Relaxed structures: amorphous Mg0.8Tb0.2O1.1 on 4H-SiC

The learned potential PET-MAD made the insulator by melting and quenching. DFT then relaxed each cell, the stacks only partly.

A cell of the glass alone (48 Mg, 66 O and 12 Tb atoms), relaxed in r2SCAN:
126
Lattice="11.2861 -0.2022 -0.0294 -0.2022 11.6869 0.0273 -0.0294 0.0273 11.7813" pbc="T T T"
O 7.682 6.691 0.225
Mg 5.966 5.439 0.445
Mg 1.912 4.2 0.522
Mg 7.641 1.701 0.811
Mg 3.173 6.768 0.823
O 9.246 10.019 0.76
O 3.938 4.475 0.902
O -0.023 4.732 1.133
O 2.455 11.355 1.111
O 6.635 3.361 1.2
O 2.021 8.401 1.206
Mg 4.798 2.661 1.262
Mg 6.929 10.111 1.257
Mg 11.003 0.948 1.368
O 4.882 9.548 1.426
Mg 4.473 11.572 1.433
O 1.463 2.26 1.473
O 6.678 0.248 1.74
O 9.33 1.807 1.791
Mg 9.896 3.576 2.09
Mg 10.658 6.055 2.218
Mg 7.95 6.943 2.2
O 6.138 6.086 2.541
O 9.698 7.709 2.691
Mg 5.272 8.005 2.702
Mg 2.411 0.617 2.785
Mg 4.236 5.036 2.755
O 7.232 8.882 2.788
O 4.38 1.408 2.851
Mg 7.099 4.17 2.88
O 8.9 5.065 2.863
O 3.54 6.913 2.888
Tb 9.52 9.954 2.933
O 11.258 0.009 3.048
Mg 1.25 3.157 3.135
Tb 1.974 8.678 3.401
O 0.618 6.712 3.635
O 2.721 4.236 3.668
Tb 6.516 0.977 3.839
O 10.757 3.204 3.892
Mg 9.791 1.332 3.969
O 5.449 3.965 3.966
O 2.655 10.69 4.104
O 8.316 11.459 4.223
Mg 3.814 2.637 4.383
Mg 2.211 5.949 4.397
O 1.921 1.822 4.471
O 7.866 2.701 4.517
Mg 10.48 7.43 4.471
Mg 5.897 6.008 4.569
O 11.084 9.322 4.553
Mg 6.771 9.374 4.618
Mg 9.167 4.287 4.791
O 5.549 7.903 4.884
Tb 0.858 11.534 5.244
O 2.38 7.766 5.409
O 5.926 11.047 5.377
O 7.617 5.567 5.492
Mg 3.914 10.897 5.73
Tb 0.616 3.271 5.948
O 10.676 1.07 5.964
O 4.982 1.899 5.994
O 8.197 9.159 6.041
Tb 6.356 3.701 6.062
Mg 7.856 11.1 6.12
O 1.65 5.28 6.183
O 4.819 5.375 6.234
Mg 10.147 9.28 6.275
O 10.345 7.355 6.532
O 9.907 3.902 6.591
Tb 4.192 7.57 6.563
O 2.629 -0.012 6.744
Mg 1.012 7.03 6.671
Tb 7.783 7.163 7.002
Mg 9.2 2.129 7.192
Mg 3.225 4.632 7.152
O 3.975 9.59 7.28
O 2.196 3.024 7.526
O 0.015 10.363 7.547
Mg 6.048 1.228 7.6
O 8.744 0.162 7.712
Mg 10.741 0.231 7.837
Mg 3.269 1.498 7.772
O 7.398 2.695 7.755
O 5.905 7.668 8.266
Mg 9.859 4.694 8.392
O 1.544 7.804 8.406
Tb 2.136 10.125 8.485
O 10.717 2.06 8.648
O 8.81 6.394 8.735
Mg 5.224 9.516 8.741
O 5.873 11.347 8.785
O 3.654 5.377 8.91
O 4.932 2.225 8.967
Mg 1.037 3.39 9.034
Tb 10.631 7.933 8.993
O 0.352 5.252 9.111
O 2.76 0.425 9.402
Mg 2.017 6.213 9.503
Mg 5.224 6.324 9.593
Mg 6.873 2.939 9.665
O 9.38 9.561 9.763
Tb 7.802 11.158 9.786
Mg 4.667 0.392 10.002
Mg 4.071 3.722 10.028
O 9.367 4.083 10.333
O 6.235 4.733 10.254
O 3.927 9.808 10.268
Mg 9.824 2.144 10.421
Mg 8.132 5.604 10.481
O 7.945 1.504 10.644
O 2.188 3.305 10.587
O 0.887 9.58 10.611
Mg 10.952 5.206 11.007
O 10.292 7.118 11.061
O 6.871 9.587 11.083
Mg 10.581 10.403 11.131
O 11.042 0.66 11.203
Tb 2.083 1.214 11.335
O 1.663 6.175 11.424
O 4.722 6.948 11.418
Mg 8.571 8.415 11.376
Mg 5.156 8.802 11.45
O 4.452 1.332 11.689
Mg 0.724 7.914 11.703
Mg 2.572 9.836 11.784

A cell of the glass alone (48 Mg, 66 O and 12 Tb atoms), relaxed in r2SCAN:
126
Lattice="11.7745 0.1424 0.0287 0.1424 11.3106 -0.0163 0.0287 -0.0163 11.4337" pbc="T T T"
Tb 2.503 9.752 0.032
O 1.87 2.923 0.306
O 8.717 3.374 0.322
Mg 2.266 6.659 0.338
Tb 5.822 11.174 0.259
O 9.002 6.643 0.44
Mg 8.854 10.892 0.589
Mg 3.433 1.884 0.731
O 5.392 2.376 0.69
Mg 10.806 7.652 0.715
Mg 4.935 4.356 0.819
Mg 7.273 7.72 0.816
O 0.75 8.685 0.824
O 1.194 0.071 1.016
O 7.309 9.726 1.024
Mg 11.436 10.48 1.016
O 6.701 5.218 1.278
Mg 10.094 2.144 1.42
O 10.796 4.058 1.606
O 4.278 10.061 1.588
Mg 0.843 3.436 1.899
O 2.827 7.328 2.096
O 9.472 0.439 2.367
Tb 8.849 4.798 2.419
O 3.257 1.656 2.64
O 6.27 7.682 2.557
Mg 0.932 8.15 2.624
Mg 4.391 8.364 2.58
O 4.379 4.371 2.722
O 10.807 7.395 2.717
Mg 1.602 0.628 2.779
Mg 5.836 2.624 2.811
O 6.276 0.521 2.888
Mg 6.854 9.653 2.905
O 0.077 1.816 2.98
Mg 5.881 5.734 2.997
O 1.48 4.534 3.43
O 11.624 9.911 3.431
O 7.773 3.044 3.466
Mg 2.954 5.979 3.518
Tb 4.437 11.277 3.621
Mg 10.892 0.397 3.732
Mg 11.754 6.025 3.706
Mg 3.091 3.174 3.865
Mg 9.99 8.827 3.883
Tb 8.101 0.84 4.119
O 10.278 4.859 4.171
O 5.144 9.288 4.229
O 2.32 10.72 4.238
O 8.22 9.796 4.306
O 7.419 5.808 4.446
O 1.335 7.335 4.462
O 4.657 6.357 4.561
Mg 6.176 7.616 4.645
O 5.262 2.906 4.814
Tb 11.591 3.178 4.901
Mg 1.105 9.365 4.897
O 1.989 2.259 5.232
O 10.286 1.303 5.349
Mg 7.301 3.898 5.27
Mg 4.643 4.669 5.586
Mg 2.434 0.496 5.845
Tb 9.302 6.067 5.79
O 9.845 8.234 5.771
O 4.398 0.232 5.941
O 2.793 4.798 6.226
Mg 1.534 6.339 6.188
Mg 4.825 9.6 6.164
O 7.573 1.042 6.291
Mg 5.696 1.631 6.261
Mg 8.229 9.193 6.341
O 11.43 6.034 6.532
O 0.362 10.029 6.54
O 8.955 3.964 6.553
O 6.303 8.341 6.593
Mg 9.18 2.06 7.001
O 6.08 4.445 6.958
Mg 11.371 8.249 7.029
Mg 11.507 0.735 7.128
Mg 2.02 2.84 7.146
O 11.746 2.837 7.105
Mg 6.216 6.428 7.238
O 1.629 7.772 7.558
O 1.858 0.763 7.703
O 8.086 6.443 7.709
O 3.679 9.663 7.761
Mg 1.67 9.89 7.967
Mg 3.156 5.169 8.078
O 5.647 1.627 8.216
Mg 7.993 4.445 8.295
Tb 11.187 4.575 8.262
O 4.598 6.475 8.345
O 8.222 9.463 8.336
O 10.042 0.558 8.479
Mg 3.352 7.925 8.474
Mg 5.335 3.469 8.589
Tb 3.938 0.405 8.676
Tb 7.528 0.369 8.679
O 3.339 3.298 8.699
O 8.269 2.552 8.84
O 1.38 5.239 8.829
Mg 6.417 8.833 8.836
O 10.968 8.206 8.934
Mg 0.872 7.115 9.487
Tb 8.992 7.485 9.518
O 9.467 5.233 9.609
Mg 10.798 10.161 9.598
O 5.804 10.505 9.55
O 1.017 10.379 9.75
Mg 9.727 2.045 10.035
O 11.412 3.193 10.033
O 6.417 4.405 9.958
Mg 5.26 6.117 10.156
Mg 2.204 4.17 10.31
O 6.705 7.471 10.293
O 2.664 7.857 10.256
Tb 0.858 1.205 10.541
O 3.412 0.476 10.784
O 7.637 0.746 10.887
Mg 7.101 2.635 10.945
Mg 7.942 5.119 11.091
O 3.699 5.294 11.103
Mg 10.749 4.74 11.214
O 0.378 6.077 11.248
O 10.055 9.439 11.343
O 10.593 0.847 11.372

A cell of the glass alone (48 Mg, 66 O and 12 Tb atoms), relaxed in r2SCAN:
126
Lattice="11.4006 -0.1595 0.0844 -0.1595 11.9006 0.0262 0.0844 0.0262 11.4866" pbc="T T T"
O 6.536 6.245 0.173
O 9.313 2.138 0.275
O 1.087 8.221 0.365
Tb 7.062 1.252 0.477
O 8.068 11.208 0.529
Tb 10.337 4.395 0.689
O 5.033 0.329 0.782
O 9.981 6.634 0.822
Mg 8.162 7.293 0.811
Mg 0.074 10.184 0.92
O 6.426 3.402 1.048
Mg 2.054 4.604 0.979
Mg 5.343 8.107 1.2
Mg 1.631 0.477 1.448
O 11.08 0.088 1.551
O 1.974 10.515 1.618
Tb 5.053 5.044 1.663
O 0.667 5.442 2.075
Mg 0.116 7.409 2.052
O 5.449 9.899 2.065
Mg 7.423 9.984 2.06
Mg 9.645 1.825 2.36
O 7.731 1.253 2.525
O 3.168 4.207 2.551
O 7.728 7.989 2.57
O 10.839 9.187 2.56
O 9.652 3.765 2.653
O 4.823 7.01 2.724
Tb 4.372 11.529 2.965
O 2.376 1.011 3.13
Mg 6.812 2.881 3.064
Mg 10.334 11.048 3.206
Mg 1.482 9.69 3.36
Mg 3.249 2.604 3.608
Mg 2.057 5.546 3.564
O 1.773 7.686 3.618
Mg 9.309 8.495 3.61
O 6.481 4.877 3.657
Mg 6.565 6.89 3.666
Mg 10.534 5.035 3.824
O 8.529 10.366 3.818
O 10.145 0.862 4.114
O 5.095 2.39 4.088
O 10.346 6.986 4.131
Mg 8.116 0.366 4.176
O 3.29 10.1 4.294
Tb 3.808 7.92 4.607
O 5.98 11.588 4.573
O 0.169 10.656 4.751
Tb 0.984 0.995 4.983
O 7.665 2.391 5.023
Mg 7.806 4.33 5.042
O 0.729 5.177 5.027
O 3.344 5.812 5.15
Mg 0.609 7.181 5.091
Tb 4.848 4.295 5.417
O 6.023 7.8 5.357
Mg 6.055 1.368 5.527
O 2.624 2.789 5.465
O 9.44 4.994 5.598
Tb 6.841 9.906 5.742
Mg 9.765 10.504 5.788
Mg 9.261 1.838 6.029
Mg 9.587 6.926 6.112
O 8.767 8.777 6.091
Mg 3.53 10.595 6.176
O 8.515 -0.057 6.314
O 11.165 2.124 6.278
Mg 10.88 4.098 6.437
Mg 2.124 4.597 6.358
O 6.608 4.938 6.493
Mg 0.877 9.886 6.479
O -0.009 7.982 6.725
O 2.051 11.779 6.663
O 2.693 8.835 6.788
Mg 6.619 6.834 7.019
O 5.201 10.222 7.176
O 5.382 1.314 7.344
Tb 3.207 1.9 7.448
O 3.816 4.169 7.459
O 10.623 10.451 7.652
O 9.242 3.021 7.833
O 0.76 4.317 7.808
O 8.471 6.557 7.813
Mg 7.932 4.517 7.92
Mg 9.19 8.813 8.094
Mg 11.226 2.328 8.216
Mg 9.026 11.689 8.222
Mg 1.266 7.861 8.277
Mg 6.109 11.53 8.521
O 1.444 1.628 8.663
O 5.552 7.222 8.658
Tb 4.041 9.008 8.725
O 7.825 10.255 8.747
Mg 5.834 2.427 8.925
O 2.653 6.676 9.148
Tb 4.446 5.277 9.241
Tb 0.619 11.463 9.185
O 6.447 4.227 9.286
O 10.278 0.858 9.43
Mg 1.093 5.306 9.387
Mg 9.526 6.213 9.43
O 1.908 9.613 9.386
O 11.361 6.699 9.516
O 7.237 1.272 9.641
O 3.987 2.378 9.72
Mg 8.972 2.425 9.754
O 4.702 10.968 9.809
Mg 6.849 7.587 10.074
O 8.897 7.965 10.1
Mg 2.042 2.398 10.291
O 9.057 4.533 10.302
Mg 8.436 9.872 10.63
Mg 4.059 0.639 10.671
O 10.593 10.171 10.801
Mg 10.869 7.956 10.908
O 2.118 0.558 11.036
O 1.063 3.987 10.961
Mg 7.247 4.512 11.04
Mg 2.715 7.194 11.094
O 4.091 8.628 11.216
Mg 10.036 0.272 11.422
Mg 2.489 9.743 11.379
O 3.625 5.476 11.482
O 6.888 8.934 11.502
Mg 5.454 10.373 11.547

A cell of the glass alone (48 Mg, 66 O and 12 Tb atoms), relaxed in r2SCAN:
126
Lattice="11.5143 0.1633 0.0883 0.1633 11.6716 0.2668 0.0883 0.2668 11.6573" pbc="T T T"
O 0.979 2.428 0.281
Mg 7.53 3.15 0.295
O 1.301 8.272 0.327
Mg 2.888 2.868 0.383
Tb 9.018 8.193 0.371
O 8.399 1.086 0.529
Tb 5.489 7.376 0.522
O 7.046 5.215 0.706
Mg 4.161 10.736 0.849
O 1.527 5.233 0.864
O 10.057 6.189 0.866
O 5.798 11.754 0.873
O 7.872 9.881 1.029
Mg 1.57 0.597 1.164
O 11.325 11.558 1.179
Mg 5.413 4.169 1.47
Mg 2.849 8.613 1.518
Mg 0.337 3.785 1.627
Tb 0.368 6.931 1.838
Mg 9.294 11.01 1.786
O 4.56 5.929 1.853
Mg 8.414 5.724 1.996
O 10.442 9.172 2.037
O 2.505 10.48 1.981
O 3.665 3.331 2.12
O 10.417 2.669 2.184
Mg 6.084 0.967 2.281
O 6.887 2.815 2.344
O 4.839 8.733 2.402
Mg 2.771 5.162 2.518
Mg 8.694 1.827 2.607
O 7.969 7.615 2.664
Mg 0.226 10.337 2.75
O 2.341 7.297 2.842
O 1.787 1.069 3.131
Tb 6.771 9.47 3.052
O 7.869 11.597 3.196
O 0.745 4.632 3.335
Mg 4.36 7.003 3.502
Mg 3.441 2.103 3.649
Mg 9.582 8.335 3.607
O 4.733 0.543 3.679
Mg 11.47 1.822 3.693
O 8.549 4.973 3.751
O 11.015 7.17 4.12
O 10.717 11.744 4.137
Mg 7.408 3.45 4.199
O 1.096 9.504 4.215
Tb 2.975 10.727 4.151
O 3.153 5.568 4.54
O 8.707 2.065 4.591
Tb 10.482 5.162 4.913
Mg 7.394 6.078 4.945
Tb 1.566 7.389 4.941
Mg 8.852 11.589 4.86
Mg 1.733 4.209 5.036
O 5.621 6.806 4.993
O 9.302 9.522 5.107
O 6.204 9.669 5.152
O 0.189 2.68 5.34
O 3.135 2.87 5.54
Mg 5.961 11.599 5.564
O 6.659 4.294 5.766
O 3.25 8.966 5.816
O 8.905 6.62 6.032
Tb 11.479 10.583 5.984
O 1.884 11.484 6.127
Mg 1.696 1.716 6.246
Tb 4.548 5.049 6.173
O 0.784 5.561 6.183
Mg 5.127 8.306 6.167
Mg 10.018 8.125 6.388
Tb 9.778 2.273 6.461
Mg 7.729 9.571 6.488
O 7.742 11.56 6.482
O 0.402 8.406 6.848
O 4.739 11.771 7.018
Mg 3.278 10.547 7.103
O 10.455 0.337 7.296
O 9.956 4.324 7.358
O 4.035 6.812 7.45
Mg 6.851 3.499 7.6
Mg 4.098 1.822 7.681
Mg 2.431 8.031 7.662
Mg 8.74 5.881 7.806
O 9.229 9.182 7.835
O 4.943 3.558 7.928
O 6.301 8.903 7.911
Mg 11.472 5.543 8.025
O 8.21 2.15 8.072
Mg 8.584 11.813 8.24
O 2.01 1.629 8.269
Mg 0.254 0.497 8.635
Mg 5.626 10.88 8.641
O 3.612 9.436 8.655
O 7.434 4.918 8.847
Mg 4.935 7.826 8.895
O 10.075 6.656 9.019
Mg 10.962 8.473 8.974
Mg 9.296 3.399 9.119
Mg 7.883 9.092 9.226
O 4.623 0.731 9.306
O 1.486 7.679 9.318
O 10.981 2.241 9.514
O 7.429 10.99 9.616
Mg 1.299 3.065 9.715
Mg 4.883 4.359 9.719
O 0.568 4.863 9.705
Mg 2.769 0.476 9.766
O 1.398 10.935 10.119
O 3.069 3.935 10.265
O 4.929 6.378 10.324
Mg 2.447 9.199 10.273
Mg 7.112 5.916 10.446
Tb 2.28 5.999 10.529
O 10.283 9.454 10.564
Mg 10.405 5.603 10.718
O 7.393 7.854 10.699
Mg 5.023 1.61 10.948
O 9.284 3.972 10.993
O 5.73 3.377 11.277
O 4.081 9.21 11.509
Mg 7.473 11.564 11.49
O 3.196 1.123 11.596
Mg 11.727 10.252 11.601
Tb 10.514 2.125 11.665

A cell of the glass alone (48 Mg, 66 O and 12 Tb atoms), relaxed in r2SCAN:
126
Lattice="11.3634 -0.1585 -0.027 -0.1585 11.7445 -0.0935 -0.027 -0.0935 11.6827" pbc="T T T"
Mg 9.427 8.877 -0.006
O 2.779 0.418 0.091
O 10.834 10.274 0.164
Mg 2.015 5.438 0.532
O 3.284 6.909 0.511
Mg 2.06 8.54 0.492
O 7.869 10.062 0.486
O 4.642 2.996 0.812
Mg 8.837 0.228 0.945
Mg 5.886 1.491 0.903
Tb 2.502 2.502 0.94
Mg 7.295 6.782 1.133
O 7.772 1.872 1.207
O 7.205 4.86 1.293
Tb 5.604 9.966 1.256
O 10.014 4.01 1.439
O 9.011 7.665 1.469
O 3.359 9.703 1.518
O 0.446 1.185 1.613
Tb 10.563 6.136 1.795
O 5.792 7.764 1.795
Mg 5.521 4.201 2.04
Mg 3.095 11.616 2.002
Mg 8.242 3.439 2.21
O 1.565 4.336 2.212
O 0.88 8.236 2.161
Mg 4.079 6.924 2.301
Tb -0.111 10.806 2.342
O 5.31 0.261 2.387
Mg 8.465 9.485 2.419
O 9.219 11.384 2.613
Tb 11.237 2.757 2.797
O 2.983 1.701 2.963
O 4.408 5.258 3.282
O 6.783 9.845 3.313
Mg 2.439 9.144 3.375
O 6.288 3.078 3.549
O 1.805 10.994 3.458
Mg 4.7 1.89 3.835
Mg 5.909 8.214 3.8
O 9.943 9.218 3.816
Mg 0.006 8.057 3.878
O 3.957 8.066 3.901
Mg 6.239 11.556 3.913
O 9.378 3.042 3.963
Mg 2.639 4.393 4.025
O 10.411 6.228 4.034
Mg 9.181 11.113 4.591
Mg 7.705 2.644 4.821
Mg 5.53 4.519 4.838
Tb 2.02 1.044 4.884
O 0.801 2.887 4.856
Mg 9.587 4.771 5.043
O 3.878 3.177 5.138
Mg 8.918 8.157 5.122
O 7.77 0.686 5.228
O 7.04 7.626 5.23
O 1.271 8.592 5.174
O 11.122 0.094 5.308
O 4.897 0.328 5.339
O 1.954 5.58 5.619
O 7.721 4.461 5.658
Tb 3.634 7.185 5.902
Mg 10.524 1.976 5.951
Mg 0.54 10.274 6.068
O 8.57 9.912 6.156
Mg 6.328 0.889 6.546
Mg 1.009 4.066 6.452
O 5.163 5.604 6.489
Mg 7.378 6.175 6.491
O 2.095 11.443 6.547
O 10.405 3.987 6.637
Mg 6.777 9.126 6.586
Mg 3.908 10.741 6.595
O 9.451 7.152 6.718
O 4.848 9.08 6.658
Tb 0.418 7.021 6.783
Tb 4.181 3.319 7.327
Mg 8.507 11.539 7.304
O 6.362 2.606 7.378
O 9.513 1.546 7.649
O 2.393 7.633 7.605
O 1.89 2.797 7.66
O 0.094 9.187 7.735
Mg 9.404 8.88 7.793
Tb 8.468 3.634 7.931
O 6.759 -0.115 8.134
O 7.397 5.607 8.398
Mg 5.458 5.833 8.479
O 7.104 8.728 8.494
Tb 2.24 0.761 8.584
Mg 1.948 9.188 8.637
O 0.886 5.652 8.74
Mg 4.97 9.008 8.728
O 3.447 10.532 8.733
O 9.315 10.566 8.826
O 3.963 4.691 8.947
Mg 2.785 6.327 9.026
O 4.084 1.819 9.104
Mg 5.98 1.469 9.225
O 4.466 7.257 9.289
Mg 10.317 0.829 9.375
Mg 1.408 3.76 9.412
Mg 7.88 7.199 9.432
O 0.471 11.58 9.506
Mg 10.983 9.7 9.732
O 9.694 7.928 9.922
Tb 7.343 10.611 9.977
Mg 0.019 6.935 10.056
O 8.971 3.841 10.193
O 6.393 3.111 10.277
O 1.248 8.488 10.337
O 0.256 2.41 10.426
Mg 4.384 3.413 10.472
Mg 4.023 11.144 10.555
O 8.908 0.624 10.717
O 5.205 9.446 10.775
O 5.92 0.319 10.945
Mg 7.296 4.745 10.851
O 6.792 6.627 10.94
Mg 8.04 2.274 11.031
O 2.523 3.943 11.032
Mg 4.948 7.438 11.141
Mg 10.606 3.78 11.227
Mg 0.693 0.343 11.465
O 0.161 5.76 11.587

A cell of the glass alone (48 Mg, 66 O and 12 Tb atoms), relaxed in r2SCAN:
126
Lattice="11.6021 -0.0471 -0.1563 -0.0471 11.2577 -0.0549 -0.1563 -0.0549 11.7619" pbc="T T T"
Tb 10.176 5.648 -0.083
O 8.994 7.528 -0.056
Mg 2.426 0.127 0.008
O 3.443 9.819 0.224
O 7.345 1.5 0.309
Mg 3.526 3.254 0.334
Tb 2.782 7.778 0.299
O 3.8 1.359 0.703
Tb 6.856 3.72 0.724
O 4.566 4.941 0.771
Tb 0.605 2.566 1.249
Mg 5.168 9.485 1.216
O 0.905 0.166 1.34
O 11.325 4.443 1.396
Mg 5.439 6.741 1.559
Mg 0.243 9.451 1.571
O 6.856 8.27 1.691
Mg 8.838 8.022 1.778
O 2.511 3.576 2.123
O 4.101 7.972 2.119
O 1.309 7.652 2.164
Mg 1.597 5.415 2.432
O 9.492 6.189 2.417
Tb 7.386 1.046 2.457
O 10.371 8.898 2.51
O 8.333 3.07 2.555
O 6.408 5.337 2.563
Mg 4.173 1.163 2.651
O 5.684 2.609 2.67
Mg 4.399 4.358 2.694
O 5.604 10.876 2.696
Mg 11.197 7.097 3.068
Mg 1.337 0.409 3.284
Mg 2.791 8.626 3.317
Mg 7.811 6.362 3.447
Tb 10.16 4.014 3.468
O 2.925 10.643 3.455
O 0.326 2.274 3.619
Mg 6.73 9.358 3.565
Mg 6.987 3.88 3.763
O 3.154 5.385 3.874
O 0.382 5.35 3.977
O 8.219 10.926 4.014
Mg 2.006 3.411 4.123
O 8.064 8.083 4.263
O 3.428 2.027 4.494
O 0.212 10.766 4.524
Tb 9.965 9.465 4.613
Mg 4.507 10.776 4.673
O 8.388 5.084 4.842
O 11.251 7.585 5.048
Mg 11.11 1.185 5.076
O 2.553 8.313 5.228
O 5.744 4.155 5.252
O 5.572 9.135 5.284
O 9.497 2.355 5.397
Mg 4.007 4.935 5.521
Mg 5.036 2.412 5.56
Tb 1.515 6.361 5.623
O 5.929 0.774 5.716
Mg 9.714 6.389 5.667
Mg 1.738 10.091 5.674
Tb 8.099 0.673 6.021
O 2.147 4.085 6.086
Mg 7.337 8.422 6.138
Mg 4.236 8.04 6.208
Mg 2.735 1.665 6.409
Mg 7.078 4.96 6.408
O 3.345 11.038 6.374
O 9.969 10.957 6.501
O 10.645 4.835 6.616
O 9.34 8.153 6.641
O 0.817 1.627 6.655
Mg 0.481 3.496 6.926
O 3.664 6.24 6.862
Mg 9.399 3.346 7.141
Mg 11.401 8.306 7.111
O 7.155 6.707 7.173
O 4.229 2.774 7.414
O 0.86 9.96 7.43
O 7.385 10.17 7.354
Tb 5.175 10.806 7.553
Mg 11.49 0.377 7.736
O 0.978 6.878 7.826
O 7.519 3.647 7.899
Mg 9.248 9.779 7.924
Mg 2.97 4.318 7.966
O 4.65 8.546 8.187
Mg 11.317 5.492 8.381
Mg 8.854 7.221 8.382
O 10.256 2.126 8.472
Mg 2.883 7.146 8.519
Mg 5.802 2.759 8.653
O 0.993 3.991 8.739
Mg 6.13 7.332 8.671
Mg 2.116 10.349 8.85
O 10.439 8.413 8.868
O 6.594 0.948 9.098
O 9.606 5.648 9.272
O 7.688 8.431 9.443
O 3.889 11.044 9.409
Mg 7.887 4.816 9.493
O 3.247 5.48 9.558
Mg 7.282 10.338 9.586
O 0.963 0.398 9.838
Mg 0.372 2.361 9.85
O 2.32 8.528 9.83
O 9.198 10.789 9.939
Mg 0.429 8.05 10.035
O 6.517 5.994 10.056
Tb 8.794 1.818 10.228
Mg 4.255 9.207 10.222
Mg 1.636 4.834 10.39
Mg 9.523 8.851 10.545
O 5.294 3.164 10.601
Mg 4.796 5.429 10.672
Mg 11.073 11.115 10.902
Tb 5.258 0.83 10.992
O 0.513 6.288 10.972
O 6.004 9.949 11.084
O 10.674 1.763 11.25
O 1.64 3.111 11.227
O 8.442 3.934 11.155
Mg 6.871 7.85 11.239
O 4.767 7.454 11.34
O 11.341 9.21 11.31
